Relaxed structures: P63/mmc Ti(10-11) on Cmc21 BaMgF4(010)

6 cells of Ti(10-11) on 4 of BaMgF4(010), with [1-10-1] along [10-1]; the film is strained by +3.0% and −1.1% in the plane and −1.3% along its normal. The learned potential PET-MAD placed the film on the substrate, for up to three pairs of terminations. DFT then relaxed up to 6 Å on each side of the interface, with the rest of the substrate held and the rest of the film rigid, and the same atoms of each slab alone.

The interface (Ba24F96Mg24Ti72), relaxed in r2SCAN+rVV10:
216
Lattice="4.1085 5.7646 0 -12.3255 5.7646 0 0 0 46.08" pbc="T T F"
F -6.163 4.315 6.548
F -2.054 4.315 6.548
F 2.054 4.315 6.548
F -6.163 10.079 6.548
F -2.054 1.431 6.924
F -10.271 7.196 6.924
F -6.163 7.196 6.924
F -2.054 7.196 6.924
Ba -4.111 2.891 7.412
Ba -0.003 2.891 7.412
Ba -8.22 8.656 7.412
Ba -4.111 8.656 7.412
Mg -10.271 5.606 7.989
Mg -6.162 5.606 7.989
Mg -2.054 5.606 7.989
Mg 2.055 5.606 7.989
F -8.217 5.572 8.16
F -4.109 5.572 8.16
F 0 5.572 8.16
F -8.217 11.337 8.16
F -6.163 3.886 9.07
F -2.055 3.886 9.07
F 2.054 3.886 9.07
F -6.163 9.651 9.07
F -2.054 0.961 9.621
F -10.271 6.726 9.621
F -6.163 6.726 9.621
F -2.054 6.726 9.621
F -4.108 2.664 10.45
F 0.001 2.664 10.45
F -8.216 8.429 10.45
F -4.108 8.429 10.45
Mg -2.053 2.69 10.593
Mg -10.27 8.455 10.593
Mg -6.161 8.455 10.593
Mg -2.053 8.455 10.593
Ba -8.217 5.752 11.421
Ba -4.109 5.752 11.421
Ba 0 5.752 11.421
Ba -8.217 11.516 11.421
F -6.163 4.199 11.779
F -2.054 4.199 11.779
F 2.054 4.199 11.779
F -6.163 9.963 11.779
F -2.054 1.515 12.148
F -10.271 7.279 12.148
F -6.163 7.279 12.148
F -2.054 7.279 12.148
F -8.217 4.397 13.669
F -4.109 4.397 13.669
F 0 4.397 13.669
F -8.217 10.162 13.669
F 0 1.317 14.038
F -8.217 7.081 14.038
F -4.109 7.081 14.038
F 0 7.081 14.038
Ba -2.054 2.869 14.396
Ba -10.271 8.634 14.396
Ba -6.163 8.634 14.396
Ba -2.054 8.634 14.396
Mg -8.217 5.569 15.222
Mg -4.109 5.569 15.222
Mg 0 5.569 15.222
Mg -8.217 11.334 15.222
F -10.271 5.54 15.347
F -6.163 5.54 15.347
F -2.054 5.54 15.347
F 2.054 5.54 15.347
F -4.109 3.819 16.152
F 0 3.819 16.152
F -8.217 9.584 16.152
F -4.109 9.584 16.152
F 0 0.937 16.787
F -8.217 6.702 16.787
F -4.109 6.702 16.787
F 0 6.702 16.787
F -2.054 2.657 17.593
F -10.271 8.422 17.593
F -6.163 8.422 17.593
F -2.054 8.422 17.593
Mg -4.109 2.687 17.717
Mg 0 2.687 17.717
Mg -8.217 8.452 17.717
Mg -4.109 8.452 17.717
Ba -10.271 5.752 18.543
Ba -6.163 5.752 18.543
Ba -2.054 5.752 18.543
Ba 2.054 5.752 18.543
F -8.217 4.199 18.902
F -4.109 4.199 18.902
F 0 4.199 18.902
F -8.217 9.963 18.902
F 0 1.515 19.27
F -8.217 7.279 19.27
F -4.109 7.279 19.27
F 0 7.279 19.27
F -6.163 4.397 20.792
F -2.054 4.397 20.792
F 2.054 4.397 20.792
F -6.163 10.162 20.792
F -2.054 1.317 21.16
F -10.271 7.081 21.16
F -6.163 7.081 21.16
F -2.054 7.081 21.16
Ba -4.104 2.839 21.545
Ba 0.005 2.868 21.529
Ba -8.218 8.637 21.534
Ba -4.116 8.633 21.511
Mg -10.305 5.573 22.333
Mg -6.153 5.565 22.309
F -4.104 5.522 22.418
F -8.216 5.561 22.44
Mg -2.04 5.573 22.357
F -0.012 5.569 22.411
Mg 2.047 5.582 22.362
F -8.227 11.284 22.431
F -6.076 9.56 23.195
F -6.173 3.891 23.416
F -2.078 3.879 23.439
F 1.949 3.889 23.369
F -2.008 1.003 23.896
F -6.145 6.72 23.855
F -10.342 6.776 23.875
F -2.069 6.68 23.959
F -8.205 8.427 24.403
F -4.138 8.39 24.686
F -4.171 2.565 24.772
Mg -6.234 8.448 24.805
Mg -10.131 8.48 24.898
Mg -2.155 2.633 24.973
F 0.012 2.745 24.952
Mg -2.094 8.368 25
Ba -8.164 5.496 25.285
Ba -4.233 5.631 25.399
Ba -12.215 5.896 25.7
F -6.221 10.072 25.729
Ba -0.089 5.502 25.755
F -6.187 4.156 26.128
F 2.284 4.168 26.199
F -2.305 4.09 26.263
F -2.127 1.307 26.419
F -9.714 7.233 26.356
F -6.503 7.33 26.377
F -2.36 7.145 26.531
Ti -2.846 4.024 28.427
Ti 2.339 4.018 28.385
Ti -9.389 6.914 28.411
Ti -2.326 1.139 28.481
Ti -3.523 6.959 28.491
Ti -6.251 7.591 28.459
Ti -8.503 3.977 28.695
Ti -5.525 4.849 28.828
Ti -0.721 7.748 28.964
Ti -7.123 10.746 29.049
Ti 0.437 1.999 29.128
Ti -0.112 4.962 29.159
Ti -7.612 5.789 30.511
Ti -8.243 8.577 30.495
Ti -2.803 8.724 30.639
Ti -1.491 2.925 30.7
Ti 3.273 5.735 30.679
Ti -2.188 5.874 30.672
Ti -4.924 6.729 30.931
Ti -4.138 3.795 31.028
Ti 1.389 3.721 31.103
Ti -10.279 6.662 31.088
Ti 0.628 6.684 31.124
Ti -5.558 9.536 31.114
Ti 0.092 1.83 32.839
Ti -0.593 4.716 32.834
Ti -6.062 4.75 32.813
Ti -6.778 7.594 32.842
Ti -7.459 10.479 32.826
Ti -1.279 7.64 32.866
Ti -2.621 2.683 33.244
Ti -8.784 5.566 33.244
Ti -3.306 5.566 33.244
Ti 2.172 5.566 33.244
Ti -9.469 8.448 33.244
Ti -3.991 8.448 33.244
Ti -4.553 3.631 35.043
Ti 0.925 3.631 35.043
Ti -10.716 6.513 35.043
Ti -5.238 6.513 35.043
Ti 0.24 6.513 35.043
Ti -5.923 9.396 35.043
Ti -1.097 1.587 35.439
Ti -7.26 4.469 35.439
Ti -1.782 4.469 35.439
Ti -7.945 7.351 35.439
Ti -2.467 7.351 35.439
Ti -8.63 10.234 35.439
Ti -3.026 2.536 37.219
Ti -9.189 5.418 37.219
Ti -3.711 5.418 37.219
Ti 1.767 5.418 37.219
Ti -9.874 8.3 37.219
Ti -4.396 8.3 37.219
Ti -5.707 3.399 37.673
Ti -0.229 3.399 37.673
Ti -11.87 6.281 37.673
Ti -6.392 6.281 37.673
Ti -0.914 6.281 37.673
Ti -7.077 9.164 37.673
Ti -1.565 1.417 39.274
Ti -7.727 4.299 39.274
Ti -2.249 4.299 39.274
Ti -8.412 7.182 39.274
Ti -2.934 7.182 39.274
Ti -9.097 10.064 39.274
Ti -4.253 2.233 39.685
Ti 1.225 2.233 39.685
Ti -10.416 5.115 39.685
Ti -4.938 5.115 39.685
Ti 0.54 5.115 39.685
Ti -5.623 7.997 39.685

The strained slab of P63/mmc Ti(10-11) alone (Ti72), relaxed in r2SCAN+rVV10:
72
Lattice="4.1085 5.7646 0 -12.3255 5.7646 0 0 0 25.6" pbc="T T F"
Ti -3.313 3.642 7.199
Ti 2.164 3.642 7.199
Ti -9.476 6.523 7.197
Ti -3.998 6.524 7.197
Ti 1.481 6.524 7.198
Ti -4.682 9.406 7.199
Ti 0.187 1.693 7.609
Ti -5.976 4.577 7.609
Ti -0.499 4.576 7.608
Ti -6.661 7.457 7.61
Ti -1.182 7.458 7.61
Ti -7.346 10.341 7.609
Ti -1.838 2.5 9.282
Ti -8 5.382 9.283
Ti -2.522 5.383 9.283
Ti 2.956 5.383 9.283
Ti -8.686 8.265 9.282
Ti -3.208 8.265 9.282
Ti -4.535 3.421 9.703
Ti 0.943 3.421 9.703
Ti -10.696 6.303 9.703
Ti -5.218 6.303 9.703
Ti 0.259 6.303 9.703
Ti -5.904 9.185 9.703
Ti -0.272 1.477 11.506
Ti -6.434 4.36 11.506
Ti -0.956 4.36 11.506
Ti -7.119 7.242 11.506
Ti -1.641 7.242 11.506
Ti -7.804 10.125 11.506
Ti -2.981 2.325 11.897
Ti -9.144 5.208 11.897
Ti -3.666 5.208 11.897
Ti 1.812 5.208 11.897
Ti -9.828 8.09 11.897
Ti -4.35 8.09 11.897
Ti -4.913 3.273 13.697
Ti 0.565 3.273 13.697
Ti -11.075 6.155 13.697
Ti -5.597 6.155 13.697
Ti -0.119 6.155 13.697
Ti -6.282 9.038 13.697
Ti -1.457 1.229 14.093
Ti -7.62 4.111 14.093
Ti -2.142 4.111 14.093
Ti -8.304 6.993 14.093
Ti -2.826 6.993 14.093
Ti -8.989 9.876 14.093
Ti -3.386 2.178 15.873
Ti -9.549 5.06 15.873
Ti -4.071 5.06 15.873
Ti 1.407 5.06 15.873
Ti -10.233 7.942 15.873
Ti -4.755 7.942 15.873
Ti 0.096 0.159 16.327
Ti -6.067 3.041 16.327
Ti -0.589 3.041 16.327
Ti -6.752 5.923 16.327
Ti -1.274 5.923 16.327
Ti -7.436 8.806 16.327
Ti -1.924 1.059 17.928
Ti -8.087 3.941 17.928
Ti -2.609 3.941 17.928
Ti -8.772 6.824 17.928
Ti -3.294 6.824 17.928
Ti -9.456 9.706 17.928
Ti 0.865 1.875 18.338
Ti -5.298 4.757 18.338
Ti 0.18 4.757 18.338
Ti -5.982 7.639 18.338
Ti -0.504 7.639 18.338
Ti -6.667 10.522 18.338
